Relaxed surfaces of CuBZn2S4 (I-42m)

Miller indices refer to the conventional cell with roughly a = 5.2 Å, c = 10.2 Å. A slab's termination, or an adsorbate's site, needn't be the most stable one. Unless it was free, the lattice is the bulk crystal's, which may come from another functional.

A (102) slab (5 B, 5 Cu, 20 S and 10 Zn atoms), relaxed in r2SCAN:
40
Lattice="5.1735 0 0 0 14.3851 0 0 0 21.7562" pbc="T T F"
S 3.884 1.813 6.9
S 4.022 5.691 7.148
S 4.093 8.707 7.242
S 3.614 12.524 7.41
Zn 4.863 3.639 7.65
Cu 4.912 14.38 7.669
B 4.9 7.135 7.792
Zn 4.908 10.762 7.803
Zn 2.805 1.707 8.892
S 1.19 7.084 8.916
B 2.639 12.54 9.036
S 1.532 14.128 9.006
Cu 2.707 5.262 9.056
Zn 2.605 8.913 9.063
S 1.513 10.923 9.135
S 1.269 3.487 9.283
S 3.763 12.514 10.678
Zn 0.075 14.303 10.752
S 4.128 1.913 10.872
B 0.149 3.471 10.878
S 4.128 5.03 10.885
Cu 5.168 10.664 10.878
Zn 0.075 7.025 11.004
S 3.763 8.814 11.079
S 1.269 3.455 12.474
S 1.513 10.405 12.622
Cu 2.707 1.681 12.7
B 2.639 8.788 12.72
Zn 2.605 12.415 12.693
S 1.532 7.2 12.751
S 1.19 14.244 12.84
Zn 2.805 5.236 12.864
Zn 4.908 10.566 13.954
B 4.9 14.193 13.964
Zn 4.863 3.304 14.106
Cu 4.912 6.948 14.087
S 3.614 8.804 14.346
S 4.093 12.62 14.514
S 4.022 1.251 14.608
S 3.884 5.13 14.856

A (102) slab with CO added as an adsorbate (10 B, 1 C, 10 Cu, 1 O, 40 S and 20 Zn atoms), relaxed in r2SCAN with the first 46 atoms held:
82
Lattice="10.3471 0 0 0 14.3851 0 0 0 21.7562" pbc="T T F"
S 3.884 1.813 5.65
S 9.058 1.813 5.65
S 4.022 5.691 5.898
S 9.196 5.691 5.898
S 4.093 8.707 5.992
S 9.266 8.707 5.992
S 3.614 12.524 6.16
S 8.788 12.524 6.16
Zn 4.863 3.639 6.4
Zn 10.037 3.639 6.4
Cu 4.912 14.38 6.419
Cu 10.086 14.38 6.419
B 4.9 7.135 6.542
B 10.073 7.135 6.542
Zn 4.908 10.762 6.553
Zn 10.082 10.762 6.553
Zn 2.805 1.707 7.642
Zn 7.978 1.707 7.642
S 1.19 7.084 7.666
S 6.363 7.084 7.666
Cu 2.707 5.262 7.806
Cu 7.881 5.262 7.806
Zn 2.605 8.913 7.813
Zn 7.779 8.913 7.813
B 2.639 12.54 7.786
B 7.812 12.54 7.786
S 1.532 14.128 7.756
S 6.705 14.128 7.756
S 1.513 10.923 7.885
S 6.687 10.923 7.885
S 1.269 3.487 8.033
S 6.442 3.487 8.033
S 3.763 12.514 9.428
S 8.937 12.514 9.428
Zn 0.075 14.303 9.502
Zn 5.248 14.303 9.502
S 4.128 1.913 9.622
S 9.301 1.913 9.622
B 0.149 3.471 9.628
B 5.323 3.471 9.628
S 4.128 5.03 9.635
S 9.301 5.03 9.635
Cu 5.168 10.664 9.628
Cu 10.342 10.664 9.628
Zn 0.075 7.025 9.754
Zn 5.248 7.025 9.754
S 3.759 8.811 9.829
S 8.939 8.81 9.829
S 1.268 3.456 11.223
S 6.438 3.455 11.224
Cu 2.707 1.683 11.449
Cu 7.878 1.683 11.449
S 1.512 10.408 11.373
S 6.694 10.397 11.373
Zn 2.604 12.416 11.442
Zn 7.777 12.411 11.442
S 1.498 7.214 11.511
S 6.711 7.192 11.501
B 2.63 8.78 11.467
B 7.824 8.772 11.471
Zn 7.982 5.232 11.602
Zn 2.782 5.255 11.601
S 1.191 14.247 11.59
S 6.363 14.243 11.591
Zn 4.908 10.565 12.693
Zn 10.076 10.567 12.701
B 4.9 14.192 12.715
B 10.074 14.199 12.714
Zn 4.849 3.303 12.845
Cu 4.909 6.946 12.831
Zn 10.032 3.314 12.855
S 3.615 8.802 13.09
S 8.792 8.801 13.099
S 4.095 12.618 13.262
S 9.267 12.625 13.262
S 4.021 1.248 13.36
S 9.198 1.258 13.358
Cu 10.345 7.072 13.406
S 3.868 5.132 13.593
S 9.056 5.149 13.578
C 0.98 7.265 14.944
O 1.513 7.288 15.944

A (102) slab with CO added as an adsorbate (10 B, 1 C, 10 Cu, 1 O, 40 S and 20 Zn atoms), relaxed in r2SCAN with the first 46 atoms held:
82
Lattice="10.3471 0 0 0 14.3851 0 0 0 21.7562" pbc="T T F"
S 3.884 1.813 5.65
S 9.058 1.813 5.65
S 4.022 5.691 5.898
S 9.196 5.691 5.898
S 4.093 8.707 5.992
S 9.266 8.707 5.992
S 3.614 12.524 6.16
S 8.788 12.524 6.16
Zn 4.863 3.639 6.4
Zn 10.037 3.639 6.4
Cu 4.912 14.38 6.419
Cu 10.086 14.38 6.419
B 4.9 7.135 6.542
B 10.073 7.135 6.542
Zn 4.908 10.762 6.553
Zn 10.082 10.762 6.553
Zn 2.805 1.707 7.642
Zn 7.978 1.707 7.642
S 1.19 7.084 7.666
S 6.363 7.084 7.666
Cu 2.707 5.262 7.806
Cu 7.881 5.262 7.806
Zn 2.605 8.913 7.813
Zn 7.779 8.913 7.813
B 2.639 12.54 7.786
B 7.812 12.54 7.786
S 1.532 14.128 7.756
S 6.705 14.128 7.756
S 1.513 10.923 7.885
S 6.687 10.923 7.885
S 1.269 3.487 8.033
S 6.442 3.487 8.033
S 3.763 12.514 9.428
S 8.937 12.514 9.428
Zn 0.075 14.303 9.502
Zn 5.248 14.303 9.502
S 4.128 1.913 9.622
S 9.301 1.913 9.622
B 0.149 3.471 9.628
B 5.323 3.471 9.628
S 4.128 5.03 9.635
S 9.301 5.03 9.635
Cu 5.168 10.664 9.628
Cu 10.342 10.664 9.628
Zn 0.075 7.025 9.754
Zn 5.248 7.025 9.754
S 3.761 8.817 9.832
S 8.941 8.817 9.831
S 1.268 3.454 11.225
S 6.442 3.455 11.223
Cu 2.704 1.678 11.449
Cu 7.874 1.675 11.448
S 1.473 10.393 11.371
S 6.698 10.41 11.372
Zn 2.585 12.393 11.426
S 1.532 7.2 11.502
S 6.707 7.212 11.504
B 2.624 8.805 11.461
B 7.828 8.803 11.472
Zn 7.816 12.401 11.457
Zn 2.802 5.236 11.61
Zn 7.972 5.241 11.611
S 1.194 14.24 11.592
S 6.368 14.228 11.593
Zn 4.913 10.571 12.686
B 4.902 14.189 12.711
B 10.083 14.178 12.725
Zn 10.026 3.289 12.847
Cu 10.08 6.946 12.833
Cu 4.913 6.955 12.836
Zn 4.862 3.303 12.853
Zn 10.28 10.491 13.034
S 3.604 8.817 13.095
S 8.786 8.801 13.108
S 4.085 12.615 13.254
S 9.293 12.597 13.265
S 4.026 1.248 13.358
S 9.193 1.237 13.357
S 3.885 5.133 13.604
S 9.058 5.121 13.601
C 0.996 10.235 14.884
O 1.416 10.105 15.916

A (102) slab (10 B, 10 Cu, 40 S and 20 Zn atoms), relaxed in r2SCAN with the first 46 atoms held:
80
Lattice="10.3471 0 0 0 14.3851 0 0 0 21.7562" pbc="T T F"
S 3.884 1.813 5.65
S 9.058 1.813 5.65
S 4.022 5.691 5.898
S 9.196 5.691 5.898
S 4.093 8.707 5.992
S 9.266 8.707 5.992
S 3.614 12.524 6.16
S 8.788 12.524 6.16
Zn 4.863 3.639 6.4
Zn 10.037 3.639 6.4
Cu 4.912 14.38 6.419
Cu 10.086 14.38 6.419
B 4.9 7.135 6.542
B 10.073 7.135 6.542
Zn 4.908 10.762 6.553
Zn 10.082 10.762 6.553
Zn 2.805 1.707 7.642
Zn 7.978 1.707 7.642
S 1.19 7.084 7.666
S 6.363 7.084 7.666
Cu 2.707 5.262 7.806
Cu 7.881 5.262 7.806
Zn 2.605 8.913 7.813
Zn 7.779 8.913 7.813
B 2.639 12.54 7.786
B 7.812 12.54 7.786
S 1.532 14.128 7.756
S 6.705 14.128 7.756
S 1.513 10.923 7.885
S 6.687 10.923 7.885
S 1.269 3.487 8.033
S 6.442 3.487 8.033
S 3.763 12.514 9.428
S 8.937 12.514 9.428
Zn 0.075 14.303 9.502
Zn 5.248 14.303 9.502
S 4.128 1.913 9.622
S 9.301 1.913 9.622
B 0.149 3.471 9.628
B 5.323 3.471 9.628
S 4.128 5.03 9.635
S 9.301 5.03 9.635
Cu 5.168 10.664 9.628
Cu 10.342 10.664 9.628
Zn 0.075 7.025 9.754
Zn 5.248 7.025 9.754
S 3.762 8.814 9.829
S 8.937 8.814 9.828
S 1.269 3.457 11.223
S 6.442 3.455 11.223
Cu 2.706 1.683 11.449
Cu 7.879 1.681 11.449
S 1.514 10.406 11.372
S 6.687 10.405 11.372
Zn 2.606 12.415 11.443
Zn 7.779 12.414 11.443
S 1.531 7.2 11.501
S 6.706 7.199 11.5
B 2.638 8.788 11.47
B 7.812 8.788 11.469
Zn 2.806 5.239 11.613
Zn 7.978 5.235 11.614
S 1.191 14.245 11.59
S 6.364 14.243 11.59
Zn 4.908 10.564 12.704
Zn 10.081 10.564 12.704
B 4.9 14.193 12.713
B 10.074 14.193 12.714
Cu 4.912 6.949 12.835
Cu 10.082 6.947 12.835
Zn 4.863 3.303 12.855
Zn 10.038 3.303 12.856
S 3.613 8.804 13.097
S 8.786 8.803 13.096
S 4.096 12.619 13.263
S 9.269 12.62 13.263
S 4.023 1.25 13.358
S 9.197 1.251 13.357
S 3.885 5.13 13.605
S 9.057 5.129 13.606

A (102) slab (10 B, 10 Cu, 40 S and 20 Zn atoms), relaxed in HSE06+D4 with the first 46 atoms held:
80
Lattice="10.3471 0 0 0 14.3851 0 0 0 21.7562" pbc="T T F"
S 3.884 1.813 5.65
S 9.058 1.813 5.65
S 4.022 5.691 5.898
S 9.196 5.691 5.898
S 4.093 8.707 5.992
S 9.266 8.707 5.992
S 3.614 12.524 6.16
S 8.788 12.524 6.16
Zn 4.863 3.639 6.4
Zn 10.037 3.639 6.4
Cu 4.912 14.38 6.419
Cu 10.086 14.38 6.419
B 4.9 7.135 6.542
B 10.073 7.135 6.542
Zn 4.908 10.762 6.553
Zn 10.082 10.762 6.553
Zn 2.805 1.707 7.642
Zn 7.978 1.707 7.642
S 1.19 7.084 7.666
S 6.363 7.084 7.666
Cu 2.707 5.262 7.806
Cu 7.881 5.262 7.806
Zn 2.605 8.913 7.813
Zn 7.779 8.913 7.813
B 2.639 12.54 7.786
B 7.812 12.54 7.786
S 1.532 14.128 7.756
S 6.705 14.128 7.756
S 1.513 10.923 7.885
S 6.687 10.923 7.885
S 1.269 3.487 8.033
S 6.442 3.487 8.033
S 3.763 12.514 9.428
S 8.937 12.514 9.428
Zn 0.075 14.303 9.502
Zn 5.248 14.303 9.502
S 4.128 1.913 9.622
S 9.301 1.913 9.622
B 0.149 3.471 9.628
B 5.323 3.471 9.628
S 4.128 5.03 9.635
S 9.301 5.03 9.635
Cu 5.168 10.664 9.628
Cu 10.342 10.664 9.628
Zn 0.075 7.025 9.754
Zn 5.248 7.025 9.754
S 3.755 8.803 9.829
S 8.929 8.803 9.829
S 1.256 3.446 11.199
S 6.429 3.446 11.199
Cu 2.684 1.654 11.423
Cu 7.858 1.654 11.423
B 2.642 8.775 11.447
B 7.815 8.775 11.447
S 1.53 10.378 11.359
S 6.703 10.378 11.359
Zn 2.61 12.391 11.432
Zn 7.783 12.391 11.432
S 1.548 7.194 11.478
S 6.721 7.194 11.478
Zn 2.794 5.217 11.59
Zn 7.967 5.217 11.59
S 1.184 14.209 11.581
S 6.357 14.209 11.581
Zn 4.931 10.52 12.707
Zn 10.105 10.52 12.707
B 4.904 14.156 12.7
B 10.078 14.156 12.7
Zn 4.87 3.267 12.844
Zn 10.043 3.267 12.844
Cu 4.93 6.914 12.846
Cu 10.104 6.914 12.846
S 3.597 8.782 13.076
S 8.77 8.782 13.076
S 4.108 12.586 13.247
S 9.282 12.586 13.247
S 4.03 1.203 13.343
S 9.203 1.203 13.343
S 3.858 5.082 13.588
S 9.032 5.082 13.588

A (102) slab with CO added as an adsorbate (10 B, 1 C, 10 Cu, 1 O, 40 S and 20 Zn atoms), relaxed in HSE06+D4 with the first 46 atoms held:
82
Lattice="10.3471 0 0 0 14.3851 0 0 0 21.7562" pbc="T T F"
S 3.884 1.813 5.65
S 9.058 1.813 5.65
S 4.022 5.691 5.898
S 9.196 5.691 5.898
S 4.093 8.707 5.992
S 9.266 8.707 5.992
S 3.614 12.524 6.16
S 8.788 12.524 6.16
Zn 4.863 3.639 6.4
Zn 10.037 3.639 6.4
Cu 4.912 14.38 6.419
Cu 10.086 14.38 6.419
B 4.9 7.135 6.542
B 10.073 7.135 6.542
Zn 4.908 10.762 6.553
Zn 10.082 10.762 6.553
Zn 2.805 1.707 7.642
Zn 7.978 1.707 7.642
S 1.19 7.084 7.666
S 6.363 7.084 7.666
Cu 2.707 5.262 7.806
Cu 7.881 5.262 7.806
Zn 2.605 8.913 7.813
Zn 7.779 8.913 7.813
B 2.639 12.54 7.786
B 7.812 12.54 7.786
S 1.532 14.128 7.756
S 6.705 14.128 7.756
S 1.513 10.923 7.885
S 6.687 10.923 7.885
S 1.269 3.487 8.033
S 6.442 3.487 8.033
S 3.763 12.514 9.428
S 8.937 12.514 9.428
Zn 0.075 14.303 9.502
Zn 5.248 14.303 9.502
S 4.128 1.913 9.622
S 9.301 1.913 9.622
B 0.149 3.471 9.628
B 5.323 3.471 9.628
S 4.128 5.03 9.635
S 9.301 5.03 9.635
Cu 5.168 10.664 9.628
Cu 10.342 10.664 9.628
Zn 0.075 7.025 9.754
Zn 5.248 7.025 9.754
S 3.754 8.801 9.828
S 8.931 8.8 9.828
S 1.256 3.448 11.198
S 6.426 3.451 11.2
Cu 2.683 1.658 11.422
Cu 7.855 1.659 11.422
B 2.634 8.767 11.441
B 7.825 8.762 11.447
S 1.529 10.381 11.358
S 6.71 10.372 11.36
Zn 2.608 12.393 11.431
Zn 7.781 12.39 11.431
S 1.517 7.207 11.484
S 6.725 7.188 11.48
Zn 2.776 5.236 11.579
Zn 7.98 5.222 11.584
S 1.184 14.213 11.581
S 6.357 14.21 11.582
Zn 4.93 10.524 12.696
Zn 10.099 10.526 12.699
B 4.903 14.157 12.699
B 10.076 14.161 12.698
Zn 4.858 3.272 12.837
Zn 10.041 3.278 12.846
Cu 4.927 6.916 12.843
S 3.598 8.783 13.066
S 8.78 8.779 13.073
S 4.107 12.587 13.247
S 9.279 12.592 13.247
S 4.029 1.205 13.341
S 9.204 1.211 13.34
Cu 10.333 7.025 13.346
S 3.843 5.089 13.578
S 9.035 5.1 13.568
C 1.027 7.22 14.897
O 1.598 7.232 15.866
